Relaxed crystal structures

MgV4O5 (I4/m), relaxed in r2SCAN:
{"group": "I4/m", "cell": {"a": 6.754, "c": 4.275}, "sites": [["Mg", "2a", 0, 0, 0], ["V", "8h", 0.198, 0.4075, 0], ["O", "2b", 0, 0, 0.5], ["O", "8h", 0.2884, 0.1017, 0]]}

MgV4O5 (I4/mmm), relaxed in r2SCAN:
{"group": "I4/mmm", "cell": {"a": 3.029, "c": 21.388}, "sites": [["Mg", "2a", 0, 0, 0], ["V", "4e", 0, 0, 0.1994], ["V", "4e", 0, 0, 0.3999], ["O", "2b", 0, 0, 0.5], ["O", "4e", 0, 0, 0.0976], ["O", "4e", 0, 0, 0.2997]]}

MgV4O5 (C2/m), relaxed in r2SCAN:
{"group": "C2/m", "cell": {"a": 15.818, "b": 4.267, "c": 2.926, "beta": 100.27}, "sites": [["Mg", "2a", 0, 0, 0], ["V", "4i", 0.1976, 0, 0.2388], ["V", "4i", 0.3988, 0, 0.4216], ["O", "2b", 0, 0.5, 0], ["O", "4i", 0.0951, 0, 0.6174], ["O", "4i", 0.2985, 0, 0.8277]]}

LiV4O5 (Immm), relaxed in r2SCAN:
{"group": "Immm", "cell": {"a": 2.943, "b": 4.234, "c": 15.008}, "sites": [["Li", "2a", 0, 0, 0], ["V", "4i", 0, 0, 0.1949], ["V", "4i", 0, 0, 0.405], ["O", "2d", 0.5, 0, 0.5], ["O", "4j", 0.5, 0, 0.1004], ["O", "4j", 0.5, 0, 0.3001]]}

LiV4O5 (C2/m), relaxed in r2SCAN:
{"group": "C2/m", "cell": {"a": 9.701, "b": 2.954, "c": 7.461, "beta": 119.27}, "sites": [["Li", "2a", 0, 0, 0], ["V", "4i", 0.1995, 0, 0.809], ["V", "4i", 0.3994, 0, 0.6094], ["O", "2c", 0, 0, 0.5], ["O", "4i", 0.2065, 0, 0.3017], ["O", "4i", 0.4002, 0, 0.0978]]}

Li2V5O7 (P-1), relaxed in r2SCAN:
{"group": "P-1", "cell": {"a": 5.073, "b": 5.126, "c": 5.146, "alpha": 101.12, "beta": 99.36, "gamma": 98.24}, "sites": [["Li", "2i", 0.2815, 0.1287, 0.5646], ["V", "1a", 0, 0, 0], ["V", "2i", 0.5687, 0.286, 0.1457], ["V", "2i", 0.8455, 0.4272, 0.7119], ["O", "1h", 0.5, 0.5, 0.5], ["O", "2i", 0.7898, 0.6433, 0.0781], ["O", "2i", 0.0736, 0.7766, 0.6435], ["O", "2i", 0.3595, 0.9277, 0.2076]]}

LiV4O5 (P-1), relaxed in r2SCAN:
{"group": "P-1", "cell": {"a": 5.102, "b": 7.885, "c": 5.196, "alpha": 108.96, "beta": 98.81, "gamma": 102.94}, "sites": [["Li", "2i", 0.1436, 0.0451, 0.3032], ["V", "2i", 0.4428, 0.1394, 0.8973], ["V", "2i", 0.7492, 0.2411, 0.4967], ["V", "2i", 0.0593, 0.3437, 0.1021], ["V", "2i", 0.3391, 0.4406, 0.695], ["O", "1g", 0, 0.5, 0.5], ["O", "1f", 0.5, 0, 0.5], ["O", "2i", 0.4116, 0.3032, 0.3017], ["O", "2i", 0.6995, 0.3959, 0.9011], ["O", "2i", 0.8003, 0.1025, 0.1019], ["O", "2i", 0.0982, 0.1952, 0.7077]]}

Li2V7O9 (P-1), relaxed in r2SCAN:
{"group": "P-1", "cell": {"a": 5.108, "b": 6.698, "c": 5.161, "alpha": 97.74, "beta": 100.46, "gamma": 75.39}, "sites": [["Li", "2i", 0.8954, 0.4484, 0.2184], ["V", "1a", 0, 0, 0], ["V", "2i", 0.2117, 0.1268, 0.5616], ["V", "2i", 0.4408, 0.2344, 0.1068], ["V", "2i", 0.665, 0.3368, 0.6673], ["O", "1e", 0.5, 0.5, 0], ["O", "2i", 0.7213, 0.6098, 0.564], ["O", "2i", 0.9473, 0.7218, 0.1086], ["O", "2i", 0.1708, 0.8411, 0.6648], ["O", "2i", 0.3929, 0.9503, 0.2266]]}

LiV3O4 (P-1), relaxed in r2SCAN:
{"group": "P-1", "cell": {"a": 5.169, "b": 5.968, "c": 5.123, "alpha": 71.48, "beta": 98.46, "gamma": 89.56}, "sites": [["Li", "2i", 0.1184, 0.0482, 0.2479], ["V", "2i", 0.3707, 0.1734, 0.7446], ["V", "2i", 0.6268, 0.3108, 0.2497], ["V", "2i", 0.8741, 0.4472, 0.7623], ["O", "1f", 0.5, 0, 0.5], ["O", "1h", 0.5, 0.5, 0.5], ["O", "2i", 0.7424, 0.1365, -0.0017], ["O", "2i", -0.011, 0.2616, 0.5094], ["O", "2i", 0.2524, 0.364, -0.0065]]}
